Relaxed structures: P-31m BaSb2O6(10-11) on F-43m CdTe(110)

3 cells of BaSb2O6(10-11) on 4 of CdTe(110), with [2-1-1-3] along [1-1-2]; the film is strained by +2.2% and +0.3% in the plane and −1.0% along its normal. The learned potential PET-MAD placed the film on the substrate, for up to three pairs of terminations. DFT then relaxed up to 6 Å on each side of the interface, with the rest of the substrate held and the rest of the film rigid, and the same atoms of each slab alone.

The interface (18 Ba, 40 Cd, 108 O, 36 Sb and 40 Te atoms), relaxed in r2SCAN+rVV10:
242
Lattice="4.6152 6.5269 0 -13.8457 6.5269 0 0 0 56" pbc="T T F"
Te -9.233 5.041 6.504
Te -4.618 5.041 6.504
Te -0.002 5.041 6.504
Te -9.233 11.568 6.504
Cd -6.927 3.733 7.31
Cd -2.311 3.733 7.31
Cd 2.304 3.733 7.31
Cd -6.927 10.26 7.31
Cd -9.232 6.459 8.924
Cd -4.616 6.459 8.924
Cd -0.001 6.459 8.924
Cd -9.232 12.986 8.924
Te -2.31 1.579 9.052
Te -11.541 8.105 9.052
Te -6.926 8.105 9.052
Te -2.31 8.105 9.052
Cd -6.923 3.263 11.314
Cd -2.308 3.264 11.314
Cd 2.308 3.264 11.314
Te -9.23 4.895 11.314
Te -4.615 4.895 11.314
Te 0 4.895 11.314
Cd -6.923 9.79 11.314
Te -9.23 11.422 11.314
Cd 0 0 13.622
Te -2.308 1.632 13.622
Cd -9.23 6.527 13.622
Cd -4.615 6.527 13.622
Cd 0 6.527 13.622
Te -11.538 8.159 13.622
Te -6.923 8.159 13.622
Te -2.308 8.159 13.622
Cd -6.923 3.264 15.93
Cd -2.308 3.264 15.93
Cd 2.308 3.264 15.93
Te -9.23 4.895 15.93
Te -4.615 4.895 15.93
Te 0 4.895 15.93
Cd -6.923 9.79 15.93
Te -9.23 11.422 15.93
Cd 0 0 18.237
Te -2.308 1.632 18.237
Cd -9.23 6.527 18.237
Cd -4.615 6.527 18.237
Cd 0 6.527 18.237
Te -11.538 8.159 18.237
Te -6.923 8.159 18.237
Te -2.308 8.159 18.237
Cd -6.923 3.263 20.545
Cd -2.308 3.264 20.545
Cd 2.308 3.263 20.545
Te -9.23 4.895 20.545
Te -4.615 4.895 20.545
Te 0 4.895 20.545
Cd -6.923 9.79 20.545
Te -9.23 11.422 20.545
Cd 0 0 22.852
Te -2.308 1.632 22.852
Cd -9.23 6.527 22.852
Cd -4.615 6.527 22.852
Cd 0 6.527 22.852
Te -11.538 8.159 22.852
Te -6.923 8.159 22.852
Te -2.308 8.159 22.852
Cd -2.294 3.431 24.966
Te -4.747 4.701 24.964
Te 0.096 4.873 25.11
Cd -11.314 9.866 25.073
Cd -2.56 9.69 25.197
Cd -6.935 9.834 25.225
Te -9.304 4.973 25.253
Te -9.17 11.634 25.354
Cd -0.121 7.144 26.641
Te -6.536 7.636 27.064
Cd -0.124 0.746 27.336
Cd -4.159 6.013 27.328
Te -2.576 2.102 27.42
Te -11.475 8.445 27.439
Cd -9.192 6.825 27.472
Te -2.467 8.168 27.513
O -3.671 5.312 29.399
O -6.969 9.665 29.533
O -0.538 0.842 29.639
O -5.291 2.808 29.636
O 2.411 4.971 29.614
O -8.568 6.952 29.631
Sb -6.794 7.714 29.956
Sb -3.582 3.388 30.092
O -1.576 3.578 30.334
O -4.751 7.941 30.271
Sb -9.839 12.031 30.401
O -7.863 12.165 30.421
Ba -7.646 3.627 30.612
Ba 0.057 5.887 30.678
O -6.229 5.944 30.792
Ba -10.749 8.02 30.779
O -3.132 1.654 31.034
Sb -4.282 6.224 31.137
Sb -1.176 1.852 31.255
O -9.398 10.3 31.268
Sb -7.372 10.412 31.286
O -2.402 6.772 31.613
O 0.696 2.366 31.693
O -5.495 10.998 31.698
O -4.046 4.346 31.758
O -7.28 8.466 31.757
O 3.486 6.499 31.985
O -1.414 2.456 33.134
O 0.359 4.83 33.072
O -4.513 6.754 33.061
O -10.441 6.965 33.087
O -2.736 9.18 33.066
O -7.562 10.986 33.191
Sb 0.459 2.903 33.604
Sb -10.32 5.038 33.602
Sb -2.643 7.242 33.561
O -8.35 5.198 33.885
O -0.661 7.367 33.854
O -11.412 9.549 33.88
Ba -3.791 3.176 34.163
Ba -6.845 7.525 34.191
Ba -9.888 11.84 34.263
O 0.805 1.139 34.479
O -2.276 5.486 34.451
O -5.343 9.822 34.503
Sb -0.298 5.624 34.783
Sb -11.067 7.8 34.783
Sb -3.375 9.975 34.783
O -0.184 3.697 35.307
O -6.123 3.998 35.26
O -10.953 5.873 35.307
O 1.57 6.174 35.26
O -3.261 8.049 35.307
O -9.199 8.35 35.26
O -3.424 2.15 36.631
O -6.501 6.501 36.631
O -9.577 10.852 36.631
O -8.258 4.024 36.679
O -0.566 6.2 36.679
O -11.335 8.376 36.679
Sb -6.389 4.575 37.155
Sb 1.303 6.75 37.155
Sb -9.466 8.926 37.155
O -4.409 4.721 37.45
O 3.283 6.896 37.45
O -7.486 9.072 37.45
Ba 0.164 2.684 37.75
Ba -2.912 7.035 37.75
Ba -5.989 11.387 37.75
O 1.66 4.997 38.049
O -9.109 7.173 38.049
O -1.417 9.349 38.049
Sb -4.054 2.968 38.343
Sb 3.638 5.144 38.343
Sb -7.131 7.32 38.343
O -2.186 3.519 38.82
O -5.263 7.87 38.82
O -8.34 12.221 38.82
O -7.017 5.393 38.867
O 0.675 7.569 38.867
O -10.094 9.744 38.867
O 0.513 1.67 40.19
O -4.321 3.545 40.238
O 3.371 5.72 40.238
O -2.564 6.021 40.19
O -7.398 7.896 40.238
O -5.641 10.372 40.19
Sb -2.452 4.095 40.714
Sb -13.221 6.271 40.714
Sb -5.529 8.446 40.714
O -0.473 4.241 41.009
O -11.242 6.417 41.009
O -3.549 8.592 41.009
Ba -6.668 4.38 41.309
Ba 1.024 6.556 41.309
Ba -9.745 8.731 41.309
O -2.096 2.342 41.608
O -5.173 6.693 41.608
O -8.249 11.044 41.608
Sb -0.117 2.489 41.902
Sb -3.194 6.84 41.902
Sb -6.271 11.191 41.902
O -0.003 0.562 42.426
O 1.751 3.039 42.379
O -3.08 4.913 42.426
O -9.018 5.214 42.379
O -1.326 7.39 42.379
O -6.157 9.264 42.426
O -6.319 3.365 43.75
O 1.373 5.541 43.75
O -9.396 7.717 43.75
O -0.385 3.065 43.798
O -3.462 7.416 43.798
O -6.538 11.767 43.798
Sb 1.484 3.615 44.274
Sb -9.284 5.791 44.274
Sb -1.592 7.966 44.274
O -7.305 5.937 44.569
O 0.387 8.112 44.569
O -10.382 10.288 44.569
Ba -2.756 3.925 44.818
Ba -5.833 8.276 44.818
Ba -8.91 12.627 44.818
O -1.229 6.21 45.172
O -11.998 8.386 45.172
O -4.306 10.561 45.172
Sb -6.949 4.181 45.478
Sb 0.743 6.356 45.478
Sb -10.026 8.532 45.478
O -5.079 4.664 45.937
O 2.614 6.84 45.937
O -8.155 9.015 45.937
O 0.867 4.42 46.007
O -9.902 6.595 46.007
O -2.21 8.771 46.007
O -2.295 2.833 47.124
O -5.372 7.184 47.124
O -8.449 11.535 47.124
O -7.176 4.738 47.4
O 0.516 6.913 47.4
O -10.252 9.089 47.4
Sb -5.285 5.293 47.828
Sb 2.407 7.469 47.828
Sb -8.362 9.645 47.828
O -0.213 1.147 47.938
O -3.29 5.499 47.938
O -6.367 9.85 47.938
Ba 1.151 3.447 48.452
Ba -9.617 5.623 48.452
Ba -1.925 7.799 48.452
O -4.779 3.593 48.77
Sb -2.774 3.75 48.787
O 2.913 5.769 48.77
O -7.856 7.944 48.77
Sb -5.851 8.101 48.787
Sb -8.927 12.452 48.787
O -2.71 1.885 49.49
O -1.177 4.455 49.456
O -5.787 6.236 49.49
O -11.946 6.631 49.456
O -4.254 8.807 49.456
O -8.864 10.587 49.49

The strained slab of P-31m BaSb2O6(10-11) alone (18 Ba, 108 O and 36 Sb atoms), relaxed in r2SCAN+rVV10:
162
Lattice="4.6152 6.5269 0 -13.8457 6.5269 0 0 0 33.6" pbc="T T F"
O -0.685 0.854 6.861
O -5.302 2.65 6.888
O 2.39 4.826 6.888
O -3.763 5.205 6.862
O -8.379 7.002 6.887
O -6.839 9.556 6.861
Sb -3.709 3.343 7.56
O -1.705 3.487 7.564
Sb -6.786 7.695 7.56
O -4.782 7.838 7.563
Sb -9.863 12.046 7.56
O -7.858 12.19 7.563
Ba -7.657 3.631 7.88
Ba 0.035 5.807 7.88
Ba -10.733 7.982 7.88
O -3.196 1.59 8.398
O -6.273 5.942 8.398
O -9.35 10.293 8.398
Sb -1.206 1.793 8.511
Sb -4.284 6.144 8.511
Sb -7.36 10.495 8.511
O 0.68 2.358 8.932
O -2.397 6.71 8.932
O -5.474 11.061 8.932
O -4.189 4.255 9.218
O 3.503 6.431 9.218
O -7.265 8.607 9.218
O 0.337 4.838 10.33
O -10.432 7.014 10.33
O -2.74 9.189 10.33
O -1.409 2.425 10.394
O -4.486 6.776 10.394
O -7.562 11.127 10.394
Sb 0.461 2.906 10.853
Sb -10.308 5.082 10.853
Sb -2.616 7.257 10.853
O -8.339 5.219 11.157
O -0.647 7.395 11.157
O -11.416 9.57 11.157
Ba -3.732 3.156 11.522
Ba -6.809 7.508 11.522
Ba -9.886 11.859 11.522
O 0.813 1.153 11.749
O -2.264 5.504 11.749
O -5.34 9.855 11.749
Sb -0.289 5.639 12.055
Sb -11.058 7.815 12.055
Sb -3.366 9.991 12.055
O -6.113 4.014 12.533
O 1.579 6.189 12.533
O -9.19 8.365 12.533
O -0.175 3.713 12.579
O -10.944 5.888 12.579
O -3.252 8.064 12.579
O -3.414 2.165 13.903
O -6.491 6.516 13.903
O -9.568 10.867 13.903
O -8.248 4.04 13.951
O -0.556 6.216 13.951
O -11.325 8.391 13.951
Sb -6.379 4.59 14.427
Sb 1.313 6.766 14.427
Sb -9.456 8.941 14.427
O -4.4 4.736 14.722
O 3.292 6.912 14.722
O -7.476 9.087 14.722
Ba 0.174 2.7 15.022
Ba -2.903 7.051 15.022
Ba -5.98 11.402 15.022
O 1.669 5.013 15.321
O -9.1 7.189 15.321
O -1.408 9.364 15.321
Sb -4.044 2.984 15.615
Sb 3.648 5.159 15.615
Sb -7.121 7.335 15.615
O -2.176 3.534 16.092
O -7.007 5.408 16.139
O 0.685 7.584 16.139
O -5.253 7.885 16.092
O -10.084 9.76 16.139
O -8.33 12.236 16.092
O 0.522 1.685 17.462
O -4.312 3.56 17.511
O 3.38 5.736 17.511
O -2.554 6.036 17.462
O -7.389 7.911 17.511
O -5.631 10.388 17.462
Sb -2.443 4.11 17.987
Sb -13.211 6.286 17.987
Sb -5.519 8.461 17.987
O -0.463 4.256 18.282
O -11.232 6.432 18.282
O -3.54 8.607 18.282
Ba -6.658 4.395 18.581
Ba 1.034 6.571 18.581
Ba -9.735 8.747 18.581
O -2.086 2.357 18.88
O -5.163 6.709 18.88
O -8.24 11.06 18.88
Sb -0.108 2.504 19.174
Sb -3.184 6.855 19.174
Sb -6.261 11.207 19.174
O 0.006 0.577 19.698
O 1.76 3.054 19.652
O -3.071 4.928 19.698
O -9.009 5.23 19.652
O -1.317 7.405 19.652
O -6.147 9.28 19.698
O -6.31 3.381 21.022
O 1.382 5.556 21.022
O -9.387 7.732 21.022
O -0.375 3.08 21.07
O -11.144 5.256 21.07
O -3.452 7.431 21.07
Sb 1.494 3.63 21.546
Sb -9.275 5.806 21.546
Sb -1.583 7.982 21.546
O -7.295 5.952 21.841
O 0.397 8.128 21.841
O -10.372 10.303 21.841
Ba -2.747 3.94 22.09
Ba -5.823 8.291 22.09
Ba -8.9 12.643 22.09
O -1.219 6.225 22.444
O -11.988 8.401 22.444
O -4.296 10.577 22.444
Sb -6.94 4.196 22.75
Sb 0.752 6.372 22.75
Sb -10.016 8.547 22.75
O -5.069 4.679 23.209
O 2.623 6.855 23.209
O -8.146 9.031 23.209
O 0.877 4.435 23.279
O -9.892 6.611 23.279
O -2.2 8.786 23.279
O -2.286 2.848 24.397
O -5.363 7.199 24.397
O -8.439 11.551 24.397
O -7.166 4.753 24.672
O 0.526 6.929 24.672
O -10.243 9.105 24.672
Sb -5.276 5.309 25.101
Sb 2.417 7.484 25.101
Sb -8.352 9.66 25.101
O -0.203 1.163 25.21
O -3.28 5.514 25.21
O -6.357 9.865 25.21
Ba 1.161 3.463 25.724
Ba -9.608 5.638 25.724
Ba -1.916 7.814 25.724
O -4.77 3.608 26.042
O 2.922 5.784 26.042
O -7.847 7.96 26.042
Sb -2.764 3.765 26.06
Sb -5.841 8.117 26.06
Sb -8.918 12.468 26.06
O -1.167 4.471 26.728
O -11.936 6.646 26.728
O -4.244 8.822 26.728
O -2.701 1.9 26.762
O -5.778 6.251 26.762
O -8.854 10.602 26.762
